Relaxed surfaces of Mg2WTa3N6 (P63/mcm)

Miller indices refer to the conventional cell with roughly a = 5.2 Å, c = 10.4 Å. A slab's termination, or an adsorbate's site, needn't be the most stable one. Unless it was free, the lattice is the bulk crystal's, which may come from another functional.

A (11-20) slab (16 Mg, 48 N, 24 Ta and 8 W atoms, net moment 2 μB), relaxed in r2SCAN with the first 48 atoms held:
96
Lattice="9.0034 0 0 0 10.3969 0 0 0 26.1697" pbc="T T F"
Ta 0 2.599 10.923
Ta 2.998 2.599 10.917
Ta 6.005 2.599 10.917
N 0 6.447 10.899
N 3.018 6.447 10.929
N 5.985 6.447 10.929
N 0 9.148 10.899
N 3.018 9.148 10.929
N 5.985 9.148 10.929
Mg 1.501 0 11.785
W 4.502 0 11.785
Mg 7.503 0 11.785
Mg 1.501 5.198 11.785
W 4.502 5.198 11.785
Mg 7.503 5.198 11.785
N 3.018 1.248 12.642
N 5.985 1.248 12.642
N 3.018 3.95 12.642
N 5.985 3.95 12.642
Ta 0 7.798 12.648
N 0 1.248 12.672
N 0 3.95 12.672
Ta 2.998 7.798 12.653
Ta 6.005 7.798 12.653
Ta 1.504 2.599 13.516
Ta 4.502 2.599 13.522
Ta 7.5 2.599 13.516
N 1.483 6.447 13.528
N 4.502 6.447 13.498
N 7.52 6.447 13.528
N 1.483 9.148 13.528
N 4.502 9.148 13.498
N 7.52 9.148 13.528
W 0 0 14.384
Mg 3.001 0 14.384
Mg 6.002 0 14.384
W 0 5.198 14.384
Mg 3.001 5.198 14.384
Mg 6.002 5.198 14.384
N 1.483 1.248 15.241
N 7.52 1.248 15.241
N 1.483 3.95 15.241
N 7.52 3.95 15.241
Ta 4.502 7.798 15.247
N 4.502 1.248 15.271
N 4.502 3.95 15.271
Ta 1.504 7.798 15.252
Ta 7.5 7.798 15.252
Ta 0 7.798 7.652
Ta 2.966 7.798 7.69
Ta 6.037 7.798 7.69
N 4.502 6.463 8.236
N 4.502 9.133 8.236
N 1.47 6.401 8.323
N 7.534 6.401 8.323
N 1.47 9.194 8.323
N 7.534 9.194 8.323
Mg 3.019 0.052 9.133
Mg 5.985 0.052 9.133
Mg 3.019 5.146 9.133
Mg 5.985 5.146 9.133
W 0 5.238 9.33
W 0 10.357 9.33
N 1.439 1.231 10.025
N 7.564 1.231 10.025
N 1.439 3.967 10.025
N 7.564 3.967 10.025
N 4.502 1.237 10.117
N 4.502 3.961 10.117
Ta 1.539 7.798 10.101
Ta 4.502 7.798 10.094
Ta 7.464 7.798 10.101
Ta 0 2.599 16.076
Ta 2.963 2.599 16.069
Ta 6.041 2.599 16.069
N 0 6.436 16.053
N 3.063 6.43 16.145
N 5.941 6.43 16.145
N 0 9.16 16.053
N 3.063 9.166 16.145
N 5.941 9.166 16.145
W 4.502 0.04 16.839
W 4.502 5.159 16.839
Mg 1.483 5.25 17.036
Mg 7.521 5.25 17.036
Mg 1.483 10.345 17.036
Mg 7.521 10.345 17.036
N 3.032 1.203 17.847
N 5.972 1.203 17.847
N 3.032 3.996 17.847
N 5.972 3.996 17.847
N 0 1.264 17.933
N 0 3.934 17.933
Ta 1.535 2.599 18.48
Ta 4.502 2.599 18.518
Ta 7.468 2.599 18.48

A (10-12) slab (16 Mg, 48 N, 24 Ta and 8 W atoms, net moment 0.2 μB), relaxed in r2SCAN with the first 36 atoms held:
96
Lattice="5.1981 0 0 0 13.7534 0 0 0 28.1952" pbc="T T F"
W 2.599 4.913 11.67
W 0 11.789 11.67
N 1.743 2.998 11.974
N 0.856 9.875 11.974
Ta 0.868 0.985 12.235
Ta 1.731 7.862 12.235
N 0.886 5.856 12.488
N 1.713 12.733 12.488
Mg 0 3.93 12.805
Mg 2.599 10.807 12.805
N 4.342 1.993 13.135
N 3.455 8.87 13.135
Ta 3.462 0.001 13.372
Ta 4.335 6.877 13.372
N 3.455 4.885 13.609
N 4.342 11.762 13.609
Mg 2.599 2.948 13.939
Mg 0 9.825 13.939
N 1.713 1.022 14.256
N 0.886 7.899 14.256
Ta 1.731 5.893 14.509
Ta 0.868 12.77 14.509
N 0.856 3.88 14.769
N 1.743 10.757 14.769
W 0 1.966 15.073
W 2.599 8.842 15.073
N 4.342 0.051 15.377
N 3.455 6.928 15.377
Ta 4.33 4.915 15.638
Ta 3.467 11.792 15.638
N 3.485 2.909 15.891
N 4.312 9.786 15.891
Mg 2.599 0.983 16.208
Mg 0 7.86 16.208
N 0.856 5.923 16.538
N 1.743 12.799 16.538
N 1.21 0.024 7.433
N 1.389 6.901 7.433
Ta 0.856 4.966 7.941
Ta 1.743 11.843 7.941
N 1.846 2.987 7.974
N 0.753 9.864 7.974
W 2.401 1.099 8.342
W 0.198 7.975 8.342
N 4.392 5.911 8.597
N 3.405 12.788 8.597
Ta 3.525 3.948 8.945
Ta 4.272 10.824 8.945
N 4.269 1.949 9.123
N 3.528 8.826 9.123
Mg 5.087 0.05 9.181
Mg 2.711 6.927 9.181
N 1.733 4.982 9.757
N 0.866 11.859 9.757
Ta 0.847 2.932 9.962
Ta 1.752 9.809 9.962
N 1.739 0.971 10.197
N 0.86 7.848 10.197
Mg 5.189 5.916 10.58
Mg 2.608 12.793 10.58
N 4.328 3.952 10.899
N 3.47 10.828 10.899
Ta 3.482 1.952 11.139
Ta 4.315 8.829 11.139
N 3.44 6.815 11.363
N 4.357 13.692 11.363
Ta 1.734 3.943 16.769
Ta 0.865 10.82 16.769
N 0.858 1.932 17.007
N 1.741 8.808 17.007
Mg 2.604 6.814 17.298
Mg 5.193 13.69 17.298
N 3.552 4.944 17.675
N 4.245 11.821 17.675
Ta 4.333 2.932 17.879
Ta 3.465 9.808 17.879
N 3.475 0.942 18.088
N 4.322 7.818 18.088
N 0.825 4.013 18.813
W 0.036 6.063 18.755
N 1.774 10.89 18.813
W 2.563 12.94 18.755
Ta 1.696 1.946 18.979
Ta 0.903 8.823 18.979
N 1.785 6.838 19.305
N 0.815 13.715 19.305
Mg 2.614 4.792 19.599
Mg 5.183 11.669 19.599
N 3.361 2.795 19.912
N 4.436 9.671 19.912
Ta 4.304 0.872 20.008
Ta 3.493 7.748 20.008
N 4.264 5.76 20.416
N 3.534 12.637 20.416
Mg 4.983 3.742 20.722
Mg 2.815 10.619 20.722

A (11-23) slab (20 Mg, 60 N, 30 Ta and 10 W atoms, net moment 6.7 μB), relaxed in r2SCAN with the first 42 atoms held:
120
Lattice="9.0034 0 0 4.5017 12.9958 0 0 0 24.6753" pbc="T T F"
Mg 3.001 5.199 10.987
Mg 6.002 5.199 10.987
W 9.003 5.199 10.987
N 3.018 3.155 11.633
N 5.985 3.155 11.633
N 9.003 3.173 11.609
Ta 4.502 7.796 11.857
Ta 7.5 7.799 11.852
Ta 10.507 7.799 11.852
N 5.985 9.405 11.963
N 9.003 9.387 11.987
N 12.022 9.405 11.963
W 4.502 10.917 12.027
Mg 7.503 10.917 12.027
Mg 10.504 10.917 12.027
N 5.985 12.43 12.091
N 9.003 12.448 12.067
N 12.022 12.43 12.091
Ta 2.998 1.039 12.202
Ta 6.005 1.039 12.202
Ta 9.003 1.043 12.198
N 4.502 5.666 12.446
N 7.52 5.684 12.422
N 10.487 5.684 12.422
Mg 1.501 3.64 13.067
W 4.502 3.64 13.067
Mg 7.503 3.64 13.067
N 1.483 1.595 13.712
N 4.502 1.613 13.688
N 7.52 1.595 13.712
Ta 2.998 6.24 13.932
Ta 6.005 6.24 13.932
Ta 9.003 6.237 13.936
N 7.52 7.845 14.042
N 10.487 7.845 14.042
N 4.502 7.827 14.066
Mg 6.002 9.358 14.106
W 9.003 9.358 14.106
Mg 12.005 9.358 14.106
N 4.502 10.888 14.146
N 7.52 10.87 14.17
N 10.487 10.87 14.17
N 9.003 5.838 7.21
N 9.003 12.607 7.544
N 3.144 6.058 7.63
N 5.859 6.058 7.63
Mg 3.042 1.141 7.745
Mg 5.962 1.141 7.745
Mg 7.531 7.117 7.717
Mg 10.476 7.117 7.717
N 4.502 2.785 7.812
N 5.931 12.604 7.768
N 12.075 12.604 7.768
N 1.467 2.607 7.877
N 7.536 2.607 7.877
Ta 4.502 10.965 7.92
Ta 7.499 11.078 7.893
Ta 10.508 11.078 7.893
W 9.003 1.011 8.035
Ta 2.949 4.154 8.215
Ta 6.054 4.154 8.215
Ta 9.003 4.276 8.215
N 4.502 8.794 8.28
N 7.537 9.05 8.273
N 10.469 9.05 8.273
W 4.502 6.881 8.68
N 4.502 4.691 9.567
N 7.511 4.657 9.649
N 10.496 4.657 9.649
W 9.003 12.327 9.716
Ta 6.037 9.325 9.769
Ta 9.003 9.274 9.785
Ta 11.969 9.325 9.769
N 4.502 10.953 9.945
N 3.063 0.965 9.997
N 5.941 0.965 9.997
N 9.003 0.978 10.003
N 7.461 10.946 9.96
N 10.546 10.946 9.96
Mg 6.049 12.505 10.004
Mg 11.958 12.505 10.004
Ta 1.527 2.551 10.146
Ta 4.502 2.562 10.138
Ta 7.476 2.551 10.146
N 3.076 7.279 10.343
N 5.927 7.279 10.343
N 9.003 7.183 10.396
Ta 9.003 12.491 14.241
Ta 5.992 12.508 14.28
Ta 12.015 12.508 14.28
N 2.987 4.128 14.477
N 6.016 4.128 14.477
N 9.003 4.141 14.481
Mg 2.941 2.108 15.135
Mg 6.062 2.108 15.135
W 9.003 2.316 15.407
N 2.995 0.002 15.746
N 6.009 0.002 15.746
N 9.003 0.141 15.736
Ta 4.502 4.621 15.91
Ta 7.467 4.694 15.925
Ta 10.54 4.694 15.925
W 4.502 7.905 16.072
N 3.065 6.235 16.182
N 5.939 6.235 16.182
Ta 4.502 10.876 16.249
N 9.003 6.134 16.251
Mg 7.535 7.729 16.284
Mg 10.472 7.729 16.284
N 5.946 9.257 16.325
N 9.003 9.3 16.336
N 12.06 9.257 16.325
Ta 7.536 10.851 16.255
Ta 10.471 10.851 16.255
N 4.502 2.485 16.578
N 1.467 2.589 16.552
N 7.536 2.589 16.552
W 4.502 0.639 16.859
Mg 1.531 0.435 17.236
Mg 7.472 0.435 17.236

A (11-22) slab (20 Mg, 60 N, 30 Ta and 10 W atoms, net moment 4.5 μB), relaxed in r2SCAN with the first 45 atoms held:
120
Lattice="9.0034 0 0 0 11.6239 0 0 0 25.9405" pbc="T T F"
N 0 5.092 11.139
N 3.018 5.079 11.166
N 5.985 5.079 11.166
N 1.483 7.709 11.49
N 4.502 7.695 11.516
N 7.52 7.709 11.49
Ta 0 3.102 12.099
Ta 2.998 3.1 12.104
Ta 6.005 3.1 12.104
N 1.483 1.5 12.282
N 4.502 1.514 12.255
N 7.52 1.5 12.282
W 0 0.001 12.49
Mg 3.001 0.001 12.49
Mg 6.002 0.001 12.49
Mg 1.501 5.813 12.49
W 4.502 5.813 12.49
Mg 7.503 5.813 12.49
N 1.483 10.125 12.698
N 4.502 10.112 12.725
N 7.52 10.125 12.698
Ta 0 8.523 12.881
Ta 2.998 8.526 12.876
Ta 6.005 8.526 12.876
N 1.483 3.917 13.49
N 4.502 3.93 13.464
N 7.52 3.917 13.49
N 0 6.533 13.841
N 3.018 6.546 13.814
N 5.985 6.546 13.814
Ta 1.504 1.937 14.429
Ta 4.502 1.94 14.424
Ta 7.5 1.937 14.429
N 3.018 0.338 14.607
N 5.985 0.338 14.607
N 0 0.351 14.58
W 0 4.65 14.815
Mg 3.001 4.65 14.815
Mg 6.002 4.65 14.815
Mg 1.501 10.462 14.815
W 4.502 10.462 14.815
Mg 7.503 10.462 14.815
N 0 8.949 15.049
N 3.018 8.963 15.022
N 5.985 8.963 15.022
N 4.502 3.962 7.524
Mg 1.589 8.288 7.48
Mg 7.415 8.288 7.48
N 1.431 3.841 7.578
N 7.572 3.841 7.578
Ta 0 5.435 7.623
Ta 2.987 5.458 7.617
Ta 6.017 5.458 7.617
Mg 3.017 2.387 7.708
Mg 5.986 2.387 7.708
N 1.444 0.85 7.942
N 7.559 0.85 7.942
W 0 2.197 7.943
W 4.502 8.448 7.963
N 4.502 0.801 8.051
Ta 0 10.888 8.328
Ta 3.004 10.887 8.271
Ta 5.999 10.887 8.271
N 4.502 6.295 8.818
N 1.543 6.261 8.851
N 7.46 6.261 8.851
N 0 8.828 9.181
N 2.988 8.918 9.219
N 6.016 8.918 9.219
Ta 1.513 4.242 9.792
Ta 7.491 4.242 9.792
Ta 4.502 4.272 9.771
N 0 2.684 9.894
N 2.986 2.674 9.915
N 6.018 2.674 9.915
W 0 6.954 9.989
Mg 1.521 1.151 10.171
Mg 7.482 1.151 10.171
W 4.502 1.311 10.158
Mg 3.003 7.01 10.16
Mg 6 7.01 10.16
N 3.055 11.305 10.336
N 5.948 11.305 10.336
N 0 11.265 10.387
Ta 1.501 9.663 10.553
Ta 4.502 9.681 10.595
Ta 7.503 9.663 10.553
Ta 1.528 7.4 15.154
Ta 4.502 7.379 15.172
Ta 7.476 7.4 15.154
N 0 2.809 15.725
N 3.082 2.699 15.788
N 5.921 2.699 15.788
N 1.493 5.431 16.034
N 7.51 5.431 16.034
N 4.502 5.409 16.123
Ta 0 0.838 16.809
Ta 2.946 0.853 16.843
Ta 6.057 0.853 16.843
N 1.39 10.662 16.932
N 7.613 10.662 16.932
N 4.502 10.811 16.87
W 0 9.283 16.959
Mg 3.029 9.285 17.241
Mg 5.974 9.285 17.241
W 4.502 3.572 17.375
Ta 0 6.07 17.382
Ta 2.936 6.225 17.351
Ta 6.068 6.225 17.351
N 1.468 7.776 17.403
N 7.535 7.776 17.403
N 4.502 7.65 17.472
N 4.502 1.754 17.908
N 1.498 1.46 17.98
N 7.505 1.46 17.98
N 3.139 4.48 18.313
N 5.864 4.48 18.313
Mg 1.476 3.408 18.379
Mg 7.528 3.408 18.379
N 0 4.736 18.667

A (10-13) slab (16 Mg, 48 N, 24 Ta and 8 W atoms, net moment 2.2 μB), relaxed in r2SCAN with the first 36 atoms held:
96
Lattice="5.1981 0 0 2.5991 17.0436 0 0 0 25.8001" pbc="T T F"
Ta 6.061 8.324 10.883
N 1.743 10.323 11.048
Mg 2.599 12.287 11.111
N 3.485 14.238 11.185
Ta 4.33 16.254 11.338
N 0.856 1.234 11.485
W 5.198 3.171 11.569
N 4.342 5.108 11.654
Ta 3.467 7.132 11.8
N 4.312 9.148 11.953
Mg 5.198 11.098 12.027
N 6.054 13.063 12.09
Ta 6.934 15.062 12.256
N 3.455 0.018 12.421
Mg 2.599 1.982 12.485
N 1.713 3.933 12.558
Ta 6.066 5.948 12.712
N 1.743 7.973 12.858
W 2.599 9.909 12.942
N 3.455 11.846 13.027
Ta 4.33 13.871 13.173
N 3.485 15.886 13.326
Mg 5.198 0.793 13.4
N 4.342 2.757 13.463
Ta 3.462 4.757 13.629
N 4.342 6.756 13.794
Mg 5.198 8.72 13.858
N 6.084 10.671 13.931
Ta 6.929 12.686 14.085
N 6.054 14.711 14.231
W 5.198 16.648 14.315
N 1.743 1.541 14.4
Ta 0.868 3.565 14.546
N 1.713 5.581 14.699
Mg 2.599 7.531 14.773
N 3.455 9.496 14.836
N 0.745 2.268 7.378
W 5.166 0.547 7.721
N 1.025 6.097 7.769
Ta 1.637 4.024 7.867
Mg 5.187 8.057 7.869
N 4.513 10.142 7.95
Mg 5.088 15.823 8.177
Ta 3.556 11.871 8.328
N 4.292 13.873 8.315
N 3.378 0.789 8.474
Ta 4.163 2.883 8.655
N 3.38 4.886 8.708
W 2.472 6.66 8.81
N 1.771 8.685 8.9
Ta 6.146 10.654 9.134
N 6.944 12.662 9.161
Mg 2.587 14.665 9.222
N 3.394 16.638 9.289
Ta 1.698 1.608 9.519
N 0.814 3.637 9.7
Mg 5.115 5.626 9.664
N 4.31 7.549 9.795
W 5.217 13.349 9.944
Ta 3.477 9.51 9.979
N 4.345 11.494 10.199
N 6.014 15.367 10.23
Ta 4.279 0.368 10.46
N 3.479 2.425 10.599
Mg 2.581 4.401 10.714
N 1.741 6.361 10.713
Ta 4.34 11.5 15.005
N 3.453 13.461 15.168
Mg 2.612 15.456 15.195
N 4.371 0.335 15.271
Ta 3.507 2.353 15.481
N 4.375 4.442 15.662
N 6.044 8.325 15.68
Ta 1.725 10.305 15.918
W 5.185 6.449 15.989
N 6.087 12.277 16.09
Mg 5.299 14.222 16.217
N 4.42 16.165 16.172
Ta 0.962 1.179 16.371
N 1.788 3.129 16.473
Mg 2.571 5.066 16.584
N 3.437 7.142 16.742
Ta 4.261 9.153 16.744
N 3.427 11.141 16.982
W 2.721 13.187 17.055
N 7.03 14.962 17.156
Ta 3.627 0.062 17.307
N 4.468 1.92 17.361
Mg 5.38 3.798 17.515
Ta 1.624 7.879 17.534
N 0.899 5.839 17.615
N 5.886 9.66 17.926
Mg 5.2 11.756 18.001
Ta 3.602 15.82 18.035
N 4.17 13.743 18.097
N 2.024 0.329 18.452

A (11-21) slab (20 Mg, 60 N, 30 Ta and 10 W atoms, net moment 4.1 μB), relaxed in r2SCAN with the first 39 atoms held:
120
Lattice="9.0034 0 0 4.5017 10.7168 0 0 0 27.3007" pbc="T T F"
N 1.483 2.364 11.76
N 4.502 2.356 11.789
N 7.52 2.364 11.76
Ta 2.998 0.841 12.281
Ta 6.005 0.841 12.281
Ta 9.003 0.84 12.286
Mg 6.002 8.826 12.493
W 9.003 8.826 12.493
Mg 12.005 8.826 12.493
Ta 4.502 6.095 12.7
Ta 7.5 6.094 12.705
Ta 10.507 6.094 12.705
N 3.018 4.571 13.226
N 5.985 4.571 13.226
N 9.003 4.578 13.197
N 7.52 9.829 13.626
N 10.487 9.829 13.626
N 4.502 9.822 13.656
Mg 1.501 3.152 13.754
W 4.502 3.152 13.754
Mg 7.503 3.152 13.754
N 5.985 7.192 13.881
N 9.003 7.199 13.852
N 12.022 7.192 13.881
N 3.018 1.733 14.282
N 5.985 1.733 14.282
N 9.003 1.726 14.311
Ta 1.504 0.211 14.803
Ta 4.502 0.21 14.808
Ta 7.5 0.211 14.803
W 4.502 8.196 15.014
Mg 7.503 8.196 15.014
Mg 10.504 8.196 15.014
Ta 2.998 5.463 15.226
Ta 6.005 5.463 15.226
Ta 9.003 5.465 15.221
N 4.502 3.948 15.718
N 7.52 3.941 15.747
N 10.487 3.941 15.747
Mg 6.107 10.075 7.39
Mg 11.9 10.075 7.39
W 9.003 9.911 7.607
Ta 7.516 7.426 7.819
Ta 10.49 7.426 7.819
Ta 4.502 7.373 7.853
N 3.097 5.798 8.139
N 5.906 5.798 8.139
N 9.003 5.936 8.076
N 9.003 0.293 8.627
N 3.056 0.391 8.59
N 5.947 0.391 8.59
Mg 7.524 4.456 8.602
Mg 10.483 4.456 8.602
W 4.502 4.405 8.912
N 6.051 8.436 8.884
N 11.956 8.436 8.884
N 9.003 8.439 8.963
N 9.003 2.993 9.191
N 3.054 3.053 9.199
N 5.95 3.053 9.199
Ta 1.513 1.489 9.691
Ta 4.502 1.488 9.712
Ta 7.49 1.489 9.691
W 4.502 9.359 9.853
Mg 7.488 9.493 10.021
Mg 10.519 9.493 10.021
Ta 2.974 6.695 10.221
Ta 6.029 6.695 10.221
Ta 9.003 6.713 10.221
N 4.502 5.208 10.695
N 7.55 5.166 10.711
N 10.457 5.166 10.711
W 9.003 3.645 11.147
N 5.945 10.479 11.073
N 9.003 10.481 11.142
N 12.061 10.479 11.073
Mg 2.966 3.765 11.258
Mg 6.038 3.765 11.258
N 4.502 7.819 11.343
N 7.51 7.819 11.381
N 10.497 7.819 11.381
N 5.998 9.192 16.143
N 12.009 9.192 16.143
Mg 2.967 2.531 16.238
Mg 6.036 2.531 16.238
N 9.003 9.203 16.189
W 9.003 2.74 16.377
N 7.565 6.528 16.446
N 10.442 6.528 16.446
N 4.502 6.58 16.372
N 1.444 1.141 16.775
N 4.502 1.063 16.795
N 7.56 1.141 16.775
Ta 4.502 10.313 17.26
Ta 7.461 10.311 17.272
Ta 10.546 10.311 17.272
Mg 5.962 7.486 17.722
Mg 12.045 7.486 17.722
Ta 4.502 4.837 17.812
Ta 7.454 4.857 17.829
Ta 10.553 4.857 17.829
W 9.003 7.562 17.784
N 3.087 3.172 18.267
N 5.917 3.172 18.267
N 9.003 3.303 18.312
W 4.502 1.862 18.578
N 3.009 5.726 18.743
N 5.995 5.726 18.743
N 9.003 5.968 18.726
N 7.472 8.597 18.688
N 10.535 8.597 18.688
N 4.502 8.674 18.757
Mg 1.48 1.907 18.89
Mg 7.524 1.907 18.89
N 3.051 0.507 19.357
N 5.953 0.507 19.357
N 9.003 0.457 19.451
Ta 6.019 9.749 19.641
Ta 11.987 9.749 19.641
Ta 9.003 9.657 19.661

A (11-22) slab (20 Mg, 60 N, 30 Ta and 10 W atoms, net moment 1.2 μB), relaxed in r2SCAN with the first 36 atoms held:
120
Lattice="9.0034 0 0 0 11.6239 0 0 0 26.1997" pbc="T T F"
Ta 1.504 0.389 11.161
Ta 4.502 0.386 11.166
Ta 7.5 0.389 11.161
N 0 7.417 11.749
N 3.018 7.403 11.776
N 5.985 7.403 11.776
N 1.483 10.033 12.099
N 4.502 10.02 12.126
N 7.52 10.033 12.099
Ta 0 5.426 12.709
Ta 2.998 5.424 12.714
Ta 6.005 5.424 12.714
N 1.483 3.825 12.892
N 4.502 3.838 12.865
N 7.52 3.825 12.892
W 0 2.325 13.1
Mg 3.001 2.325 13.1
Mg 6.002 2.325 13.1
Mg 1.501 8.137 13.1
W 4.502 8.137 13.1
Mg 7.503 8.137 13.1
N 1.483 0.826 13.308
N 4.502 0.812 13.334
N 7.52 0.826 13.308
Ta 0 10.848 13.49
Ta 2.998 10.85 13.486
Ta 6.005 10.85 13.486
N 1.483 6.241 14.1
N 7.52 6.241 14.1
N 4.502 6.255 14.073
N 3.018 8.871 14.424
N 5.985 8.871 14.424
N 0 8.857 14.451
Ta 1.504 4.262 15.039
Ta 4.502 4.264 15.034
Ta 7.5 4.262 15.039
N 4.502 0.476 7.636
N 1.489 0.818 7.652
N 7.515 0.818 7.652
Mg 1.593 10.458 8.079
Mg 7.411 10.458 8.079
N 1.413 6.163 8.194
N 7.59 6.163 8.194
N 4.502 6.31 8.151
Ta 3.008 7.825 8.217
Ta 5.995 7.825 8.217
Mg 3.024 4.723 8.349
Mg 5.979 4.723 8.349
Ta 0 7.764 8.262
W 4.502 10.331 8.345
N 4.502 3.143 8.591
N 1.405 3.282 8.646
N 7.599 3.282 8.646
Ta 2.965 1.475 8.71
Ta 6.039 1.475 8.71
W 0 4.637 8.654
Ta 0 1.52 8.758
N 1.547 8.562 9.492
N 4.502 8.555 9.537
N 7.456 8.562 9.492
N 0 11.159 9.789
N 3.072 11.242 9.772
N 5.932 11.242 9.772
Ta 1.533 6.568 10.421
Ta 4.502 6.578 10.401
Ta 7.47 6.568 10.421
W 4.502 3.258 10.606
N 3.067 4.947 10.564
N 5.936 4.947 10.564
N 0 5.017 10.559
W 0 9.294 10.606
Mg 1.536 3.476 10.783
Mg 7.468 3.476 10.783
Mg 3 9.354 10.78
Mg 6.003 9.354 10.78
N 0 1.977 10.995
N 2.978 1.976 10.967
N 6.026 1.976 10.967
N 0 2.674 15.205
N 2.978 2.674 15.233
N 6.026 2.674 15.233
Mg 1.536 1.174 15.416
Mg 7.468 1.174 15.416
Mg 3 6.921 15.42
Mg 6.003 6.921 15.42
W 4.502 1.392 15.594
W 0 6.98 15.594
N 0 11.258 15.641
N 3.067 11.328 15.635
N 5.936 11.328 15.635
Ta 1.533 9.707 15.779
Ta 4.502 9.696 15.798
Ta 7.47 9.707 15.779
N 3.072 5.032 16.428
N 5.932 5.032 16.428
N 0 5.115 16.411
N 1.547 7.712 16.708
N 4.502 7.719 16.663
N 7.456 7.712 16.708
Ta 0 3.13 17.441
W 0 0.013 17.546
Ta 2.965 3.175 17.49
Ta 6.039 3.175 17.49
N 1.405 1.369 17.554
N 7.599 1.369 17.554
N 4.502 1.507 17.609
W 4.502 5.943 17.855
Ta 0 8.51 17.937
Mg 3.024 11.551 17.851
Mg 5.979 11.551 17.851
Ta 3.008 8.449 17.983
Ta 5.995 8.449 17.983
N 4.502 9.964 18.049
N 1.413 10.111 18.006
N 7.59 10.111 18.006
Mg 1.593 5.817 18.121
Mg 7.411 5.817 18.121
N 1.489 3.832 18.548
N 7.515 3.832 18.548
N 4.502 4.174 18.564

A (10-12) slab (16 Mg, 48 N, 24 Ta and 8 W atoms, net moment 3 μB), relaxed in r2SCAN with the first 38 atoms held:
96
Lattice="5.1981 0 0 0 13.7534 0 0 0 28.5123" pbc="T T F"
N 4.312 3.969 11.737
N 3.485 10.846 11.737
Ta 3.467 1.963 11.99
Ta 4.33 8.84 11.99
N 3.455 6.827 12.251
N 4.342 13.704 12.251
W 2.599 4.913 12.555
W 0 11.789 12.555
N 1.743 2.998 12.859
N 0.856 9.875 12.859
Ta 0.868 0.985 13.119
Ta 1.731 7.862 13.119
N 0.886 5.856 13.372
N 1.713 12.733 13.372
Mg 0 3.93 13.689
Mg 2.599 10.807 13.689
N 4.342 1.993 14.019
N 3.455 8.87 14.019
Ta 3.462 0.001 14.256
Ta 4.335 6.877 14.256
N 3.455 4.885 14.493
N 4.342 11.762 14.493
Mg 2.599 2.948 14.823
Mg 0 9.825 14.823
N 1.713 1.022 15.14
N 0.886 7.899 15.14
Ta 1.731 5.893 15.393
Ta 0.868 12.77 15.393
N 0.856 3.88 15.654
N 1.743 10.757 15.654
W 0 1.966 15.958
W 2.599 8.842 15.958
N 4.342 0.051 16.262
N 3.455 6.928 16.262
Ta 4.33 4.915 16.523
Ta 3.467 11.792 16.523
N 3.485 2.909 16.775
N 4.312 9.786 16.775
N 4.503 4.14 7.685
Ta 3.508 5.955 7.702
N 3.261 10.821 7.827
Mg 2.622 8.887 7.927
Mg 0.005 2.102 7.965
N 1.078 0.105 8.218
N 1.734 6.892 8.205
Ta 1.807 11.726 8.62
Ta 0.913 4.922 8.71
N 0.792 9.777 8.833
N 1.775 2.901 8.86
W 5.196 7.73 8.942
W 2.444 0.868 9.196
N 3.356 12.884 9.501
N 4.357 5.936 9.575
Ta 3.476 3.939 9.735
Ta 4.265 10.787 9.659
N 4.309 1.955 9.954
N 3.513 8.813 9.971
Mg 5.119 13.746 10.168
Mg 2.591 6.957 10.304
N 0.782 11.837 10.602
N 1.755 4.96 10.656
Ta 1.716 9.834 10.845
Ta 0.857 2.944 10.862
N 1.735 0.982 11.096
N 0.849 7.866 11.075
Mg 0.012 5.938 11.444
Mg 2.57 12.753 11.446
Mg 2.587 0.94 17.068
Mg 0.029 7.879 17.066
N 0.864 5.896 17.416
N 1.75 12.765 17.437
Ta 1.742 3.935 17.65
Ta 0.883 10.797 17.667
N 0.844 1.918 17.856
N 1.817 8.794 17.911
Mg 0.008 13.674 18.209
Mg 2.678 6.886 18.344
N 4.284 11.819 18.542
N 3.488 4.923 18.558
Ta 4.322 2.939 18.777
N 3.44 0.942 18.938
Ta 3.532 9.844 18.854
N 4.441 7.747 19.011
W 0.155 6.01 19.316
W 2.601 12.902 19.57
N 0.824 3.978 19.652
N 1.807 10.854 19.679
Ta 1.686 1.957 19.802
Ta 0.792 8.906 19.893
N 1.521 6.773 20.294
N 0.865 13.739 20.308
Mg 2.594 4.777 20.547
Mg 5.175 11.745 20.585
N 4.536 9.81 20.685
Ta 4.289 0.923 20.81
N 3.294 2.738 20.828

A (0001) slab (8 Mg, 24 N, 12 Ta and 4 W atoms, net moment 3.2 μB), relaxed in r2SCAN with the first 18 atoms held:
48
Lattice="5.1981 0 0 0 9.0034 0 0 0 25.2969" pbc="T T F"
N 1.713 0 11.4
N 4.342 1.483 11.4
N 1.743 3.018 11.4
N 4.312 4.502 11.4
N 1.743 5.985 11.4
N 4.342 7.52 11.4
W 0 0 12.648
Mg 2.599 1.501 12.648
Mg 0 3.001 12.648
W 2.599 4.502 12.648
Mg 0 6.002 12.648
Mg 2.599 7.503 12.648
N 3.485 0 13.897
N 0.856 1.483 13.897
N 3.455 3.018 13.897
N 0.886 4.502 13.897
N 3.455 5.985 13.897
N 0.856 7.52 13.897
Mg 2.686 1.49 7.556
Mg 2.686 7.513 7.556
W 2.666 4.502 7.923
N 1.772 0 8.703
N 1.734 2.988 8.7
N 4.339 4.502 8.71
N 1.734 6.016 8.7
N 4.291 1.49 8.826
N 4.291 7.513 8.826
Ta 0.833 1.489 9.968
Ta 0.819 4.502 10.037
Ta 0.833 7.515 9.968
Ta 3.455 0 10.054
Ta 3.502 2.942 10.085
Ta 3.502 6.062 10.085
Ta 4.295 1.56 15.212
Ta 4.342 4.502 15.243
Ta 4.295 7.443 15.212
Ta 1.781 0 15.26
Ta 1.766 3.013 15.329
Ta 1.766 5.99 15.329
N 3.506 3.012 16.471
N 3.506 5.992 16.471
N 3.458 0 16.587
N 0.865 1.514 16.597
N 0.827 4.502 16.594
N 0.865 7.489 16.597
W 5.131 0 17.374
Mg 5.112 3.011 17.741
Mg 5.112 5.992 17.741
